Relaxed point defects in Nb2O3 (C2/c)

Each is one defect in a periodic cell, named by the atoms that it adds and removes. Nearby atoms may have rearranged, and its site needn't be the most stable one. Unless it was free, the lattice is the bulk crystal's, which may come from another functional.

One interstitial Ni atom (Nb8NiO12), relaxed in r2SCAN with the lattice free:
21
Lattice="0.0466 5.2975 0.0105 2.3499 -7.9171 4.6892 7.0615 -7.8948 -4.6021" pbc="T T T"
O 6.514 -5.526 -3.403
Nb 5.278 -6.809 -2.299
Nb 6.616 -9.029 -2.124
O 2.19 0.663 -1.201
O 7.049 -7.178 -1.097
O 5.263 -5.059 -1.099
O 3.579 -1.988 -1.111
O 8.297 -9.856 -1.029
Nb 3.791 -3.775 -0.21
Nb 8.727 -11.674 -0.06
Nb 0.651 1.053 0.164
Ni 6.025 -9.549 0.344
Nb 5.387 -6.876 0.292
O 1.107 -0.757 1.137
O 7.141 -11.196 1.249
O 3.98 -5.648 1.181
O 2.369 -3.39 1.213
O 6.051 -8.301 1.623
Nb 2.8 -1.589 2.234
Nb 4.211 -9.081 2.446
O 2.931 -5.057 3.516
